Relaxed structures from a DFT study of these cases, among others:
- the reaction Ru(tmm)(CO)3 → Ru(tmm)(CO)3* (between the inhibitors; Ru(tmm)(CO)3 = tricarbonyl(trimethylenemethane)ruthenium) at a full inhibitor layer of acetylacetone (enol) (bound by Hacac → C5H7O2* + ½ H2; 2.5 per nm²), less one molecule per cell, on bare Ru(0001)
- the reaction Ru(tmm)(CO)3 → C7H5O3Ru* + H* (by C-H scission; Ru(tmm)(CO)3 = tricarbonyl(trimethylenemethane)ruthenium) at a full inhibitor layer of acetylacetone (enol) (bound by Hacac → C5H7O2* + ½ H2; 2.5 per nm²), less one molecule per cell, on bare Ru(0001)
- the reaction Ru(tmm)(CO)3 → Ru(tmm)(CO)2* + CO* (Ru(tmm)(CO)3 = tricarbonyl(trimethylenemethane)ruthenium) at a full inhibitor layer of acetylacetone (enol) (bound by Hacac → C5H7O2* + ½ H2; 2.5 per nm²), less one molecule per cell, on bare Ru(0001)
- the reaction [C5H7O2]* + Ru(tmm)(CO)3 → [C5H7O2]Ru(tmm)(CO)2* + CO (Ru(tmm)(CO)3 = tricarbonyl(trimethylenemethane)ruthenium) at a full inhibitor layer of acetylacetone (enol) (bound by Hacac → C5H7O2* + ½ H2; 2.5 per nm²), less one molecule per cell, on bare Ru(0001)
- the reaction [C5H7O2]* + Ru(tmm)(CO)3 → [C5H7O2]Ru(tmm)(CO)2* + CO (Ru(tmm)(CO)3 = tricarbonyl(trimethylenemethane)ruthenium) at a full inhibitor layer of acetylacetone (enol) (bound by Hacac → C5H7O2* + ½ H2; 2.5 per nm²) on bare Ru(0001)
- tricarbonyl(trimethylenemethane)ruthenium adsorbed on a full inhibitor layer of acetylacetone (enol) (bound by Hacac → C5H7O2* + ½ H2; 2.5 per nm²), less one molecule per cell, on bare Ru(0001)
- the reaction Ru(tmm)(CO)3 → Ru(tmm)(CO)2* + CO* (Ru(tmm)(CO)3 = tricarbonyl(trimethylenemethane)ruthenium) at a full inhibitor layer of acetylacetone (enol) (bound by Hacac → C5H7O2* + ½ H2; 2.5 per nm²) on bare Ru(0001)
- tricarbonyl(trimethylenemethane)ruthenium adsorbed on a full inhibitor layer of acetylacetone (enol) (bound by Hacac → C5H7O2* + ½ H2; 2.5 per nm²) on bare Ru(0001)

They can include metastable forms and reference structures, such as a clean host or a free molecule. Learned potentials proposed many of the starting structures, and made any amorphous part.

A slab (C22H27O9Ru101), relaxed in r2SCAN+rVV10 with the first 50 atoms held:
159
Lattice="13.485 0 0 -6.7425 11.6784 0 0 0 27.5" pbc="T T F"
Ru 0 1.557 6
Ru 2.697 1.557 6
Ru 5.394 1.557 6
Ru 8.091 1.557 6
Ru 10.788 1.557 6
Ru -1.349 3.893 6
Ru 1.348 3.893 6
Ru 4.045 3.893 6
Ru 6.742 3.893 6
Ru 9.439 3.893 6
Ru -2.697 6.229 6
Ru 0 6.229 6
Ru 2.697 6.229 6
Ru 5.394 6.229 6
Ru 8.091 6.229 6
Ru -4.046 8.564 6
Ru -1.349 8.564 6
Ru 1.348 8.564 6
Ru 4.045 8.564 6
Ru 6.742 8.564 6
Ru -5.394 10.9 6
Ru -2.697 10.9 6
Ru 0 10.9 6
Ru 2.697 10.9 6
Ru 5.394 10.9 6
Ru 1.348 0.779 8.126
Ru 4.045 0.779 8.126
Ru 6.742 0.779 8.126
Ru 9.439 0.779 8.126
Ru 12.136 0.779 8.126
Ru 0 3.114 8.126
Ru 2.697 3.114 8.126
Ru 5.394 3.114 8.126
Ru 8.091 3.114 8.126
Ru 10.788 3.114 8.126
Ru -1.349 5.45 8.126
Ru 1.348 5.45 8.126
Ru 4.045 5.45 8.126
Ru 6.742 5.45 8.126
Ru 9.439 5.45 8.126
Ru -2.697 7.786 8.126
Ru 0 7.786 8.126
Ru 2.697 7.786 8.126
Ru 5.394 7.786 8.126
Ru 8.091 7.786 8.126
Ru -4.046 10.121 8.126
Ru -1.349 10.121 8.126
Ru 1.348 10.121 8.126
Ru 4.045 10.121 8.126
Ru 6.742 10.121 8.126
Ru -0.001 1.547 10.216
Ru 2.694 1.583 10.228
Ru 5.409 1.577 10.223
Ru 10.767 1.57 10.244
Ru 5.396 6.222 10.243
Ru 1.345 8.572 10.241
Ru -2.688 10.879 10.231
Ru 0.002 10.91 10.231
Ru 5.406 10.89 10.241
Ru 8.091 1.555 10.254
Ru -1.339 3.877 10.259
Ru 1.346 3.884 10.256
Ru 4.034 3.903 10.25
Ru 6.746 3.895 10.25
Ru 9.436 3.895 10.253
Ru -2.699 6.232 10.255
Ru 0.011 6.212 10.261
Ru 2.709 6.213 10.252
Ru 8.089 6.242 10.264
Ru -4.044 8.55 10.276
Ru -1.348 8.564 10.26
Ru 4.049 8.557 10.26
Ru 6.755 8.572 10.284
Ru -5.398 10.899 10.26
Ru 2.701 10.91 10.256
Ru 4.061 0.763 12.236
Ru 1.484 0.733 12.344
Ru 6.696 0.793 12.289
Ru 12.093 0.796 12.267
Ru 2.672 3.098 12.35
Ru 5.411 3.122 12.262
Ru 8.07 3.128 12.288
Ru 10.781 3.108 12.279
Ru -1.334 5.426 12.276
Ru 6.746 5.409 12.275
Ru 9.458 5.413 12.325
Ru 1.321 5.479 12.344
Ru -2.656 7.775 12.326
Ru -0.004 7.768 12.268
Ru 2.684 7.822 12.275
Ru 5.408 7.764 12.299
Ru -4.031 10.125 12.294
Ru -1.343 10.113 12.26
Ru 1.312 10.119 12.297
Ru 4.059 10.11 12.296
Ru 9.423 0.814 12.364
Ru -0.011 3.05 12.408
Ru 8.101 7.819 12.38
Ru 6.777 10.14 12.387
Ru 4.097 5.403 12.49
C 5.528 11.037 13.814
C 2.847 0.265 14.032
H 3.98 0.549 14.08
O 6.678 0.596 14.389
C -0.553 2.973 14.384
C 1.037 6.109 14.442
C 2.403 6.526 14.432
C -3.812 6.791 14.433
O -2.692 7.515 14.428
O 2.704 7.813 14.363
O 4.608 10.348 14.365
C 1.088 11.607 14.427
Ru -0.129 0.993 14.536
C 2.613 2.69 14.456
C 9.74 5.37 14.47
C 4.864 6.002 14.463
O 5.17 7.39 14.463
C 1.073 10.185 14.451
H -3.933 10.96 14.517
H 6.849 5.087 14.619
C 3.507 5.606 14.577
H 4.267 7.84 14.566
C 9.048 0.691 14.676
H 0.332 6.92 14.659
C 8.423 7.502 14.683
C 2.179 1.317 14.821
H 7.101 1.939 14.765
H 3.666 2.783 14.769
H -2.778 4.976 14.772
H 7.53 6.915 14.816
H 0.12 9.758 14.767
H 8.889 4.868 14.916
H 1.943 9.701 14.875
H 9.923 0.123 14.973
H 2.008 3.421 14.992
H 0.78 5.191 14.957
H 3.311 4.67 15.067
O 7.777 2.63 15.157
O -0.913 3.792 15.18
C 5.903 5.183 15.169
H -3.176 8.731 15.213
C 8.903 1.962 15.261
H 5.538 4.165 15.304
C 8.461 8.658 15.466
H 10.902 2.524 15.745
O -3.89 9.272 15.712
H 7.059 10.211 15.751
C 1.535 1.041 16.036
H 6.403 8.594 16.004
C 12.547 0.719 16.181
C 9.904 2.547 16.171
H 6.126 5.618 16.151
C 7.28 9.215 16.15
H 9.639 3.562 16.45
H 1.656 0.063 16.486
H 1.386 1.86 16.732
H 9.938 1.926 17.072
O 12.112 0.487 17.229
H 7.505 9.335 17.213

A slab (C22H27O9Ru101), relaxed in r2SCAN+rVV10 with the first 50 atoms held:
159
Lattice="13.485 0 0 -6.7425 11.6784 0 0 0 27.5" pbc="T T F"
Ru 0 1.557 6
Ru 2.697 1.557 6
Ru 5.394 1.557 6
Ru 8.091 1.557 6
Ru 10.788 1.557 6
Ru -1.349 3.893 6
Ru 1.348 3.893 6
Ru 4.045 3.893 6
Ru 6.742 3.893 6
Ru 9.439 3.893 6
Ru -2.697 6.229 6
Ru 0 6.229 6
Ru 2.697 6.229 6
Ru 5.394 6.229 6
Ru 8.091 6.229 6
Ru -4.046 8.564 6
Ru -1.349 8.564 6
Ru 1.348 8.564 6
Ru 4.045 8.564 6
Ru 6.742 8.564 6
Ru -5.394 10.9 6
Ru -2.697 10.9 6
Ru 0 10.9 6
Ru 2.697 10.9 6
Ru 5.394 10.9 6
Ru 1.348 0.779 8.126
Ru 4.045 0.779 8.126
Ru 6.742 0.779 8.126
Ru 9.439 0.779 8.126
Ru 12.136 0.779 8.126
Ru 0 3.114 8.126
Ru 2.697 3.114 8.126
Ru 5.394 3.114 8.126
Ru 8.091 3.114 8.126
Ru 10.788 3.114 8.126
Ru -1.349 5.45 8.126
Ru 1.348 5.45 8.126
Ru 4.045 5.45 8.126
Ru 6.742 5.45 8.126
Ru 9.439 5.45 8.126
Ru -2.697 7.786 8.126
Ru 0 7.786 8.126
Ru 2.697 7.786 8.126
Ru 5.394 7.786 8.126
Ru 8.091 7.786 8.126
Ru -4.046 10.121 8.126
Ru -1.349 10.121 8.126
Ru 1.348 10.121 8.126
Ru 4.045 10.121 8.126
Ru 6.742 10.121 8.126
Ru 2.688 1.584 10.222
Ru 5.406 1.57 10.242
Ru -1.354 3.904 10.249
Ru 1.363 3.895 10.214
Ru -2.71 6.233 10.244
Ru 5.397 6.225 10.234
Ru 8.086 6.232 10.244
Ru 1.341 8.576 10.248
Ru -2.713 10.899 10.239
Ru 0.002 10.91 10.249
Ru 2.701 10.903 10.228
Ru 0.015 1.544 10.258
Ru 10.795 1.549 10.254
Ru 8.099 1.551 10.253
Ru 4.032 3.895 10.255
Ru 6.743 3.893 10.253
Ru 9.435 3.896 10.254
Ru 0.016 6.215 10.272
Ru 2.701 6.21 10.255
Ru -4.052 8.55 10.251
Ru -1.342 8.572 10.27
Ru 4.051 8.555 10.254
Ru 6.748 8.564 10.268
Ru -5.402 10.909 10.251
Ru 5.39 10.905 10.256
Ru 12.158 0.741 12.282
Ru 4.066 0.805 12.318
Ru 6.733 0.792 12.297
Ru -0.078 3.08 12.286
Ru 5.377 3.106 12.283
Ru 8.082 3.12 12.308
Ru 10.799 3.105 12.278
Ru 6.743 5.412 12.266
Ru 9.484 5.431 12.331
Ru -1.369 5.456 12.264
Ru -2.657 7.782 12.289
Ru 0.005 7.769 12.285
Ru 2.711 7.842 12.275
Ru 5.401 7.76 12.301
Ru -4.079 10.101 12.279
Ru -1.377 10.141 12.302
Ru 1.32 10.112 12.322
Ru 4.071 10.124 12.268
Ru 6.684 10.121 12.295
Ru 1.332 0.754 12.447
Ru 9.504 0.786 12.409
Ru 2.729 3.075 12.419
Ru 4.097 5.401 12.449
Ru 8.062 7.803 12.416
Ru 1.312 5.532 12.469
C 1.276 3.805 13.596
C -2.524 11.612 14.101
H 11.239 3.273 14.324
O 6.955 0.726 14.403
C 0.998 0.811 14.422
C 9.509 1.876 14.407
C 4.831 5.882 14.43
C -3.783 6.903 14.438
O -2.75 7.738 14.394
O 2.844 7.842 14.378
O -4.281 9.688 14.437
C 1.251 11.57 14.449
C 9.312 0.475 14.549
O 8.377 2.712 14.483
O 0.475 3.514 14.498
H 6.854 5.078 14.517
C 9.943 5.5 14.471
C 0.991 6.385 14.478
C 2.414 6.584 14.455
O 5.192 7.248 14.461
H 4.272 7.718 14.546
C 8.108 8.831 14.473
H -3.465 9.084 14.549
C 1.075 10.161 14.499
H 6.354 10.161 14.535
O -1.884 10.654 14.493
H 7.6 2.023 14.568
C 3.447 5.564 14.559
H 0.456 7.338 14.606
C 8.367 7.446 14.562
Ru 2.987 1.359 14.653
H -2.517 5.266 14.761
H 0.103 9.823 14.834
H 3.182 4.587 14.936
H 9.195 4.873 14.949
H 1.915 9.602 14.892
C 10.755 2.495 14.954
H 5.581 3.965 14.969
C 5.883 5.008 15.038
H 7.603 6.821 14.995
H 3.371 11.548 14.958
H 11.518 1.737 15.125
H 0.566 5.588 15.076
O 0.091 0.69 15.177
C 6.934 9.454 15.153
H 6.252 8.69 15.503
H 10.522 3.012 15.892
H 7.303 10.043 15.994
H 6.062 5.279 16.088
H 5.323 1.167 16.227
C 4.509 1.88 16.204
H 4.782 2.925 16.259
C 2.856 0.166 16.549
C 2.212 2.474 16.475
H 2.47 3.526 16.48
H -3.134 11.068 16.593
C 3.232 1.52 16.731
H 1.18 2.231 16.68
H -4.904 11.556 16.775

A slab (C22H27O9Ru101), relaxed in r2SCAN+rVV10 with the first 50 atoms held:
159
Lattice="13.485 0 0 -6.7425 11.6784 0 0 0 27.5" pbc="T T F"
Ru 0 1.557 6
Ru 2.697 1.557 6
Ru 5.394 1.557 6
Ru 8.091 1.557 6
Ru 10.788 1.557 6
Ru -1.349 3.893 6
Ru 1.348 3.893 6
Ru 4.045 3.893 6
Ru 6.742 3.893 6
Ru 9.439 3.893 6
Ru -2.697 6.229 6
Ru 0 6.229 6
Ru 2.697 6.229 6
Ru 5.394 6.229 6
Ru 8.091 6.229 6
Ru -4.046 8.564 6
Ru -1.349 8.564 6
Ru 1.348 8.564 6
Ru 4.045 8.564 6
Ru 6.742 8.564 6
Ru -5.394 10.9 6
Ru -2.697 10.9 6
Ru 0 10.9 6
Ru 2.697 10.9 6
Ru 5.394 10.9 6
Ru 1.348 0.779 8.126
Ru 4.045 0.779 8.126
Ru 6.742 0.779 8.126
Ru 9.439 0.779 8.126
Ru 12.136 0.779 8.126
Ru 0 3.114 8.126
Ru 2.697 3.114 8.126
Ru 5.394 3.114 8.126
Ru 8.091 3.114 8.126
Ru 10.788 3.114 8.126
Ru -1.349 5.45 8.126
Ru 1.348 5.45 8.126
Ru 4.045 5.45 8.126
Ru 6.742 5.45 8.126
Ru 9.439 5.45 8.126
Ru -2.697 7.786 8.126
Ru 0 7.786 8.126
Ru 2.697 7.786 8.126
Ru 5.394 7.786 8.126
Ru 8.091 7.786 8.126
Ru -4.046 10.121 8.126
Ru -1.349 10.121 8.126
Ru 1.348 10.121 8.126
Ru 4.045 10.121 8.126
Ru 6.742 10.121 8.126
Ru -0.014 1.554 10.206
Ru 2.707 1.581 10.224
Ru 5.41 1.577 10.211
Ru 10.765 1.569 10.246
Ru 4.035 3.901 10.245
Ru 6.751 3.897 10.24
Ru 5.395 6.22 10.242
Ru 1.343 8.57 10.24
Ru -5.399 10.888 10.243
Ru -2.687 10.888 10.233
Ru -0.002 10.909 10.234
Ru 5.405 10.891 10.244
Ru 8.091 1.556 10.254
Ru -1.343 3.879 10.26
Ru 1.343 3.884 10.251
Ru 9.439 3.893 10.254
Ru -2.701 6.232 10.256
Ru 0.009 6.213 10.261
Ru 2.705 6.214 10.251
Ru 8.086 6.241 10.263
Ru -4.046 8.55 10.28
Ru -1.351 8.564 10.26
Ru 4.046 8.554 10.26
Ru 6.753 8.568 10.281
Ru 2.7 10.909 10.256
Ru 1.432 0.738 12.292
Ru 4.01 0.746 12.303
Ru 6.703 0.771 12.304
Ru 12.102 0.795 12.275
Ru 2.665 3.093 12.346
Ru 5.402 3.133 12.281
Ru 8.077 3.125 12.289
Ru 10.78 3.108 12.281
Ru -1.336 5.432 12.277
Ru 6.741 5.398 12.273
Ru 9.455 5.414 12.325
Ru 1.316 5.473 12.346
Ru -2.662 7.777 12.325
Ru -0.008 7.775 12.268
Ru 2.677 7.813 12.275
Ru 5.403 7.758 12.298
Ru -4.033 10.146 12.302
Ru -1.339 10.111 12.269
Ru 1.324 10.117 12.296
Ru 4.058 10.106 12.295
Ru 9.42 0.812 12.364
Ru -0.015 3.039 12.405
Ru 8.094 7.816 12.382
Ru 6.767 10.134 12.381
Ru 4.087 5.395 12.477
H 5.08 1.715 13.337
C 5.539 11.026 13.828
C 2.791 0.23 13.853
H -3.929 10.895 14.326
O 6.764 0.537 14.411
C 2.63 2.642 14.443
C -0.552 2.897 14.385
C 2.396 6.474 14.434
C -3.814 6.803 14.431
O -2.702 7.536 14.426
O 2.683 7.763 14.36
O 4.608 10.333 14.359
C 1.188 11.587 14.445
C 9.749 5.381 14.467
C 1.037 6.04 14.46
C 4.862 5.977 14.459
O 5.156 7.368 14.464
C 1.213 10.167 14.461
Ru -0.097 0.923 14.578
H 6.857 5.079 14.604
C 3.51 5.567 14.573
H 4.249 7.809 14.566
C 9.124 0.711 14.68
H 3.676 2.778 14.749
H 0.321 6.836 14.688
C 8.413 7.501 14.683
C 2.276 1.232 14.761
H 7.132 1.879 14.773
H -2.765 4.993 14.769
H 7.529 6.901 14.815
H 0.285 9.711 14.805
H 8.905 4.872 14.919
H 2.11 9.714 14.858
H 10.016 0.174 14.979
H 1.988 3.322 15.004
H 3.322 4.622 15.049
H 0.804 5.11 14.964
O 7.787 2.604 15.16
O -0.917 3.716 15.178
C 5.91 5.163 15.156
H -3.204 8.763 15.229
C 8.93 1.973 15.274
H 5.556 4.14 15.285
C 8.437 8.646 15.485
O -3.926 9.278 15.734
H 10.909 2.575 15.807
H 7 10.161 15.812
C 1.645 0.914 15.98
H 6.388 8.522 16.045
H 6.132 5.596 16.14
C 12.578 0.706 16.221
C 9.9 2.574 16.207
C 7.251 9.164 16.19
H -4.975 11.593 16.382
H 9.607 3.58 16.489
H 1.549 1.701 16.721
H 9.926 1.945 17.103
O 12.132 0.518 17.274
H 7.486 9.274 17.252

A slab (C22H27O9Ru101), relaxed in r2SCAN+rVV10 with the first 50 atoms held:
159
Lattice="13.485 0 0 -6.7425 11.6784 0 0 0 27.5" pbc="T T F"
Ru 0 1.557 6
Ru 2.697 1.557 6
Ru 5.394 1.557 6
Ru 8.091 1.557 6
Ru 10.788 1.557 6
Ru -1.349 3.893 6
Ru 1.348 3.893 6
Ru 4.045 3.893 6
Ru 6.742 3.893 6
Ru 9.439 3.893 6
Ru -2.697 6.229 6
Ru 0 6.229 6
Ru 2.697 6.229 6
Ru 5.394 6.229 6
Ru 8.091 6.229 6
Ru -4.046 8.564 6
Ru -1.349 8.564 6
Ru 1.348 8.564 6
Ru 4.045 8.564 6
Ru 6.742 8.564 6
Ru -5.394 10.9 6
Ru -2.697 10.9 6
Ru 0 10.9 6
Ru 2.697 10.9 6
Ru 5.394 10.9 6
Ru 1.348 0.779 8.126
Ru 4.045 0.779 8.126
Ru 6.742 0.779 8.126
Ru 9.439 0.779 8.126
Ru 12.136 0.779 8.126
Ru 0 3.114 8.126
Ru 2.697 3.114 8.126
Ru 5.394 3.114 8.126
Ru 8.091 3.114 8.126
Ru 10.788 3.114 8.126
Ru -1.349 5.45 8.126
Ru 1.348 5.45 8.126
Ru 4.045 5.45 8.126
Ru 6.742 5.45 8.126
Ru 9.439 5.45 8.126
Ru -2.697 7.786 8.126
Ru 0 7.786 8.126
Ru 2.697 7.786 8.126
Ru 5.394 7.786 8.126
Ru 8.091 7.786 8.126
Ru -4.046 10.121 8.126
Ru -1.349 10.121 8.126
Ru 1.348 10.121 8.126
Ru 4.045 10.121 8.126
Ru 6.742 10.121 8.126
Ru 2.684 1.531 10.242
Ru 5.39 1.54 10.246
Ru 8.1 1.554 10.249
Ru -1.348 3.903 10.245
Ru 4.045 3.9 10.242
Ru 2.709 6.221 10.243
Ru 5.398 6.217 10.238
Ru -1.348 8.573 10.245
Ru 1.347 8.575 10.243
Ru -5.39 10.901 10.247
Ru -2.721 10.893 10.23
Ru 0.007 10.907 10.239
Ru 2.704 10.905 10.224
Ru 0.012 1.548 10.25
Ru 10.796 1.554 10.254
Ru 1.354 3.898 10.26
Ru 6.749 3.9 10.263
Ru 9.441 3.904 10.26
Ru -2.707 6.235 10.254
Ru 0.007 6.224 10.251
Ru 8.088 6.239 10.26
Ru -4.057 8.564 10.265
Ru 4.042 8.559 10.262
Ru 6.743 8.567 10.276
Ru 5.394 10.917 10.257
Ru 12.145 0.735 12.288
Ru 4.041 0.824 12.317
Ru 6.732 0.766 12.288
Ru 2.71 3.094 12.262
Ru 5.413 3.078 12.269
Ru 8.1 3.128 12.306
Ru 10.818 3.121 12.277
Ru -0.015 3.169 12.307
Ru 6.743 5.431 12.284
Ru -1.334 5.46 12.262
Ru -2.648 7.809 12.296
Ru -0.023 7.8 12.255
Ru 2.672 7.815 12.285
Ru 5.366 7.761 12.312
Ru -4.056 10.134 12.34
Ru -1.372 10.143 12.256
Ru 1.312 10.107 12.322
Ru 4.071 10.136 12.272
Ru 6.678 10.132 12.299
Ru 9.512 0.806 12.425
Ru 4.085 5.378 12.449
Ru 9.486 5.444 12.352
Ru 1.302 5.494 12.355
Ru 8.046 7.819 12.423
Ru 1.335 0.77 12.552
C 0.781 1.854 13.953
C 4.109 2.016 14.068
H 5.074 2.629 14.17
H 3.296 2.79 14.162
O 6.942 0.711 14.38
C 9.499 1.84 14.406
H 11.181 3.276 14.378
C 2.271 6.312 14.432
O 2.562 7.616 14.38
C 1.228 11.543 14.443
O 8.376 2.698 14.488
C 3.391 5.396 14.526
C 9.838 5.552 14.518
C 4.752 5.819 14.46
C 0.925 5.876 14.517
C -3.931 6.937 14.473
O 4.989 7.218 14.474
H 4.039 7.611 14.542
O -2.851 7.794 14.51
C 8.006 8.916 14.468
O -4.392 9.776 14.479
C 1.012 10.137 14.491
C 9.29 0.437 14.555
H 7.598 2.03 14.567
C 8.254 7.515 14.567
H -3.255 8.725 14.614
O 0.383 2.663 14.746
H 6.76 4.968 14.699
H 6.376 10.345 14.699
H -1.728 11.188 14.679
H -2.635 5.327 14.849
H 0.203 6.653 14.766
H 0.016 9.825 14.801
H 1.808 9.534 14.911
C 10.733 2.458 14.98
H 3.182 4.438 14.979
H 0.729 4.906 14.959
H 9.077 4.912 14.953
H 7.465 6.895 14.963
H 3.341 11.504 14.973
H 11.507 1.707 15.116
H 6.005 8.667 15.142
C 6.774 9.424 15.144
C 5.808 5.081 15.237
C 4.045 1.284 15.371
H 5.469 4.076 15.485
C -2.161 11.676 15.543
Ru -4.426 11.648 15.622
H 10.497 2.916 15.948
C 0.565 0.338 16.196
H 6.003 5.619 16.173
H 7.029 9.643 16.186
H 2.655 2.703 16.252
C 3.195 1.776 16.422
H -1.796 11.361 16.515
O 13.065 0.606 16.731
C -4.111 10.831 17.226
H 3.487 1.62 17.455
O -3.924 10.327 18.245

A slab (C21H27O8Ru101), relaxed in r2SCAN+rVV10 with the first 50 atoms held:
157
Lattice="13.485 0 0 -6.7425 11.6784 0 0 0 27.5" pbc="T T F"
Ru 0 1.557 6
Ru 2.697 1.557 6
Ru 5.394 1.557 6
Ru 8.091 1.557 6
Ru 10.788 1.557 6
Ru -1.349 3.893 6
Ru 1.348 3.893 6
Ru 4.045 3.893 6
Ru 6.742 3.893 6
Ru 9.439 3.893 6
Ru -2.697 6.229 6
Ru 0 6.229 6
Ru 2.697 6.229 6
Ru 5.394 6.229 6
Ru 8.091 6.229 6
Ru -4.046 8.564 6
Ru -1.349 8.564 6
Ru 1.348 8.564 6
Ru 4.045 8.564 6
Ru 6.742 8.564 6
Ru -5.394 10.9 6
Ru -2.697 10.9 6
Ru 0 10.9 6
Ru 2.697 10.9 6
Ru 5.394 10.9 6
Ru 1.348 0.779 8.126
Ru 4.045 0.779 8.126
Ru 6.742 0.779 8.126
Ru 9.439 0.779 8.126
Ru 12.136 0.779 8.126
Ru 0 3.114 8.126
Ru 2.697 3.114 8.126
Ru 5.394 3.114 8.126
Ru 8.091 3.114 8.126
Ru 10.788 3.114 8.126
Ru -1.349 5.45 8.126
Ru 1.348 5.45 8.126
Ru 4.045 5.45 8.126
Ru 6.742 5.45 8.126
Ru 9.439 5.45 8.126
Ru -2.697 7.786 8.126
Ru 0 7.786 8.126
Ru 2.697 7.786 8.126
Ru 5.394 7.786 8.126
Ru 8.091 7.786 8.126
Ru -4.046 10.121 8.126
Ru -1.349 10.121 8.126
Ru 1.348 10.121 8.126
Ru 4.045 10.121 8.126
Ru 6.742 10.121 8.126
Ru 5.386 1.537 10.244
Ru 0 1.554 10.245
Ru 4.048 3.904 10.241
Ru 2.71 6.218 10.248
Ru 5.398 6.219 10.232
Ru -1.347 8.571 10.243
Ru 1.348 8.575 10.241
Ru -5.397 10.897 10.225
Ru -2.713 10.908 10.238
Ru 0.004 10.912 10.241
Ru 2.705 10.906 10.221
Ru 2.692 1.528 10.273
Ru 8.098 1.555 10.254
Ru 10.788 1.554 10.25
Ru -1.34 3.904 10.259
Ru 1.351 3.894 10.268
Ru 6.757 3.905 10.256
Ru 9.444 3.903 10.261
Ru -2.703 6.231 10.254
Ru 0.009 6.223 10.257
Ru 8.092 6.241 10.265
Ru -4.05 8.563 10.254
Ru 4.04 8.557 10.259
Ru 6.743 8.57 10.267
Ru 5.39 10.915 10.251
Ru 12.134 0.735 12.273
Ru 6.721 0.764 12.287
Ru -0.011 3.116 12.318
Ru 2.725 3.108 12.264
Ru 5.43 3.093 12.258
Ru 8.102 3.127 12.307
Ru 10.819 3.119 12.277
Ru 6.744 5.435 12.282
Ru -1.334 5.462 12.273
Ru -2.641 7.799 12.288
Ru -0.02 7.801 12.253
Ru 2.67 7.816 12.286
Ru 5.374 7.776 12.301
Ru -4.046 10.143 12.308
Ru -1.364 10.145 12.261
Ru 1.305 10.108 12.318
Ru 4.069 10.133 12.271
Ru 6.675 10.133 12.289
Ru 9.497 0.81 12.449
Ru 9.479 5.45 12.354
Ru 1.306 5.482 12.358
Ru 8.059 7.809 12.384
Ru 1.305 0.744 12.472
Ru 4 0.803 12.451
Ru 4.09 5.404 12.458
H 3.523 3.04 14.039
C 4.234 2.161 14.069
H 5.287 2.635 14.113
C 0.913 1.597 14.154
O 6.868 0.69 14.38
C 9.452 1.803 14.423
C 4.819 5.92 14.444
C 2.322 6.328 14.446
O 2.564 7.639 14.385
O -4.314 9.896 14.438
C 1.151 11.518 14.442
O 0.246 2.552 14.538
O 8.338 2.683 14.498
H 11.104 3.258 14.45
C 3.475 5.46 14.549
C 9.749 5.625 14.525
C 0.994 5.831 14.528
C -3.967 7.025 14.462
O 5.028 7.326 14.468
H 4.074 7.693 14.542
C 8.249 7.674 14.547
O -2.842 7.827 14.506
C 8.065 9.088 14.468
C 0.912 10.115 14.475
C 9.219 0.401 14.565
H 7.554 2.037 14.576
H 6.851 5.109 14.632
H -3.183 8.773 14.601
H 0.238 6.569 14.796
H -0.105 9.831 14.751
H 6.568 10.635 14.792
H -2.742 5.371 14.884
H 1.677 9.485 14.912
Ru 2.351 0.366 14.995
C 10.675 2.416 15.029
H 3.315 4.516 15.045
H 0.845 4.848 14.965
H 8.962 5.019 14.962
H 7.428 7.105 14.956
H 6.013 8.961 15.049
H 3.257 11.455 14.986
H 11.464 1.674 15.135
C 6.849 9.64 15.15
C 5.906 5.196 15.19
C 3.954 1.63 15.435
H 5.594 4.182 15.432
H -1.637 11.479 15.371
H 2.342 3.07 15.767
C 4.37 0.359 15.928
H 10.427 2.834 16.012
C 2.834 2.175 16.122
H 6.115 5.727 16.127
H 7.079 9.723 16.217
C 1.469 0.084 16.583
H 4.327 0.188 16.998
H 2.743 2.004 17.189
O 0.937 0.003 17.606
